Relaxed structures: P42/mnm ZnF2(100) on P2/c NiWO4(010)

3 cells of ZnF2(100) on 1 of NiWO4(010), with [010] along [001]; the film is strained by +4.4% and −3.0% in the plane and −1.2% along its normal. The learned potential PET-MAD placed the film on the substrate, for up to three pairs of terminations. DFT then relaxed up to 6 Å on each side of the interface, with the rest of the substrate held and the rest of the film rigid, and the same atoms of each slab alone.

The interface (48 F, 16 Ni, 64 O, 16 W and 24 Zn atoms), relaxed in r2SCAN+rVV10:
168
Lattice="4.89 0 0 -0.0401 9.1138 0 0 0 56" pbc="T T F"
O 4.546 1.177 7.498
O 2.77 3.378 7.496
O 4.526 5.735 7.497
O 2.751 7.935 7.495
Ni 1.202 4.556 8
Ni 1.182 9.112 8
W 3.656 2.277 8.577
W 3.636 6.834 8.577
O 2.158 1.258 9.101
O 0.262 3.3 9.101
O 2.138 5.814 9.102
O 0.242 7.858 9.102
O 4.588 1.259 10.285
O 2.721 3.3 10.28
O 4.567 5.817 10.285
O 2.701 7.857 10.282
W 1.211 2.278 10.752
W 1.191 6.835 10.752
Ni 3.646 4.554 11.599
Ni 3.626 9.111 11.6
O 1.974 1.113 11.867
O 0.451 3.445 11.868
O 1.954 5.67 11.867
O 0.43 8.002 11.868
O 4.423 1.094 13.283
O 2.892 3.463 13.283
O 4.403 5.651 13.283
O 2.871 8.02 13.283
Ni 1.222 0 13.486
Ni 1.202 4.557 13.486
W 3.657 2.278 14.408
W 3.637 6.835 14.408
O 2.094 1.265 14.81
O 0.332 3.292 14.81
O 2.073 5.822 14.81
O 0.311 7.849 14.81
O 4.538 1.265 16.031
O 2.776 3.292 16.031
O 4.518 5.822 16.031
O 2.756 7.849 16.031
W 1.212 2.278 16.433
W 1.192 6.835 16.433
Ni 3.667 0 17.355
Ni 3.647 4.557 17.355
O 1.978 1.094 17.558
O 0.447 3.463 17.558
O 1.958 5.651 17.558
O 0.427 8.02 17.558
O 4.423 1.094 18.917
O 2.892 3.463 18.917
O 4.403 5.651 18.917
O 2.871 8.02 18.917
Ni 1.222 0 19.119
Ni 1.202 4.557 19.119
W 3.657 2.278 20.042
W 3.637 6.835 20.042
O 2.094 1.265 20.443
O 0.332 3.292 20.443
O 2.073 5.822 20.443
O 0.311 7.849 20.443
O 4.538 1.265 21.665
O 2.776 3.292 21.665
O 4.518 5.822 21.665
O 2.756 7.849 21.665
W 1.212 2.278 22.066
W 1.192 6.835 22.066
Ni 3.667 0 22.989
Ni 3.647 4.557 22.989
O 1.978 1.094 23.191
O 0.447 3.463 23.191
O 1.958 5.651 23.191
O 0.427 8.02 23.191
O 4.426 1.095 24.573
O 2.896 3.458 24.571
O 4.402 5.654 24.568
O 2.863 8.011 24.565
Ni 1.201 4.545 24.767
Ni 1.177 9.111 24.784
W 3.664 2.279 25.698
W 3.617 6.823 25.686
O 2.112 1.268 26.105
O 0.334 3.285 26.105
O 2.06 5.812 26.096
O 0.27 7.839 26.133
O 4.548 1.261 27.339
O 2.794 3.299 27.349
O 4.497 5.787 27.332
O 2.705 7.834 27.316
W 1.226 2.292 27.773
W 1.166 6.778 27.764
Ni 3.567 9.107 28.491
Ni 3.65 4.54 28.648
O 1.977 5.625 28.813
O 1.992 1.115 28.852
O 0.446 3.441 28.888
O 0.381 7.91 28.966
F 4.12 5.908 30.221
F 3.831 0.226 30.475
F 3.618 3.219 30.64
Zn 0.012 7.686 30.958
Zn 4.742 1.709 31.273
Zn 4.847 4.617 31.418
F 1.044 0.136 31.917
F 1.047 3.113 32.024
F 1.036 6.234 31.993
F 3.433 7.676 32.522
F 3.445 1.646 32.789
F 3.418 4.687 32.804
Zn 2.423 0.077 33.434
Zn 2.401 6.239 33.514
Zn 2.381 3.144 33.598
F 1.386 1.602 34.404
F 1.351 4.688 34.384
F 1.405 7.727 34.404
F 3.876 0.093 34.91
F 3.843 6.207 34.941
F 3.846 3.154 34.976
Zn 4.833 1.635 35.839
Zn 4.82 4.673 35.839
Zn 4.806 7.711 35.839
F 0.881 0.121 36.792
F 0.868 3.159 36.792
F 0.855 6.197 36.792
F 3.32 1.643 37.2
F 3.306 4.681 37.2
F 3.293 7.719 37.2
Zn 2.396 0.118 38.153
Zn 2.382 3.155 38.153
Zn 2.369 6.193 38.153
F 1.46 1.629 39.108
F 1.447 4.667 39.108
F 1.433 7.705 39.108
F 3.911 0.108 39.512
F 3.898 3.146 39.512
F 3.885 6.184 39.512
Zn 4.833 1.635 40.467
Zn 4.82 4.673 40.467
Zn 4.806 7.711 40.467
F 0.881 0.121 41.421
F 0.868 3.159 41.421
F 0.855 6.197 41.421
F 3.32 1.643 41.828
F 3.306 4.681 41.828
F 3.293 7.719 41.828
Zn 2.396 0.118 42.782
Zn 2.382 3.155 42.782
Zn 2.369 6.193 42.782
F 1.463 1.633 43.736
F 1.449 4.671 43.736
F 1.436 7.709 43.736
F 3.909 0.115 44.15
F 3.895 3.153 44.15
F 3.882 6.191 44.15
Zn 4.836 1.637 45.098
Zn 4.823 4.675 45.098
Zn 4.81 7.713 45.098
F 0.91 0.12 46.03
F 0.897 3.158 46.03
F 0.884 6.196 46.03
F 3.418 1.636 46.53
F 3.405 4.674 46.53
F 3.392 7.712 46.53
Zn 2.359 0.114 47.433
Zn 2.346 3.152 47.433
Zn 2.332 6.19 47.433
F 1.792 1.632 48.459
F 1.779 4.67 48.459
F 1.766 7.708 48.459

The strained slab of P42/mnm ZnF2(100) alone (48 F and 24 Zn atoms), relaxed in r2SCAN+rVV10:
72
Lattice="4.89 0 0 -0.0401 9.1138 0 0 0 32" pbc="T T F"
F 4.24 0.115 6.864
F 4.225 3.152 6.864
F 4.214 6.19 6.864
Zn 4.779 1.635 7.894
Zn 4.766 4.673 7.894
Zn 4.753 7.711 7.894
F 0.973 0.118 8.786
F 0.959 3.156 8.787
F 0.947 6.194 8.786
F 3.337 1.639 9.289
F 3.324 4.677 9.29
F 3.311 7.715 9.29
Zn 2.381 0.118 10.221
Zn 2.368 3.156 10.221
Zn 2.354 6.194 10.221
F 1.439 1.635 11.167
F 1.426 4.673 11.168
F 1.412 7.711 11.167
F 3.896 0.116 11.58
F 3.883 3.154 11.579
F 3.869 6.192 11.58
Zn 4.818 1.637 12.528
Zn 4.804 4.675 12.528
Zn 4.791 7.713 12.528
F 0.866 0.123 13.482
F 0.853 3.161 13.482
F 0.84 6.199 13.482
F 3.305 1.645 13.89
F 3.291 4.683 13.89
F 3.278 7.721 13.89
Zn 2.381 0.119 14.843
Zn 2.367 3.157 14.843
Zn 2.354 6.195 14.843
F 1.445 1.631 15.798
F 1.431 4.669 15.798
F 1.418 7.707 15.798
F 3.896 0.11 16.202
F 3.883 3.148 16.202
F 3.869 6.186 16.202
Zn 4.818 1.637 17.157
Zn 4.804 4.675 17.157
Zn 4.791 7.713 17.157
F 0.866 0.123 18.111
F 0.853 3.161 18.111
F 0.84 6.199 18.111
F 3.305 1.645 18.518
F 3.291 4.683 18.518
F 3.278 7.721 18.518
Zn 2.381 0.119 19.471
Zn 2.367 3.157 19.471
Zn 2.354 6.195 19.471
F 1.447 1.635 20.426
F 1.434 4.673 20.426
F 1.421 7.711 20.426
F 3.893 0.117 20.84
F 3.88 3.155 20.84
F 3.867 6.192 20.84
Zn 4.821 1.639 21.788
Zn 4.808 4.677 21.788
Zn 4.794 7.715 21.788
F 0.895 0.122 22.72
F 0.882 3.16 22.72
F 0.869 6.198 22.72
F 3.403 1.638 23.22
F 3.39 4.676 23.22
F 3.376 7.714 23.22
Zn 2.344 0.116 24.122
Zn 2.331 3.154 24.122
Zn 2.317 6.192 24.122
F 1.777 1.634 25.149
F 1.764 4.672 25.149
F 1.75 7.71 25.149
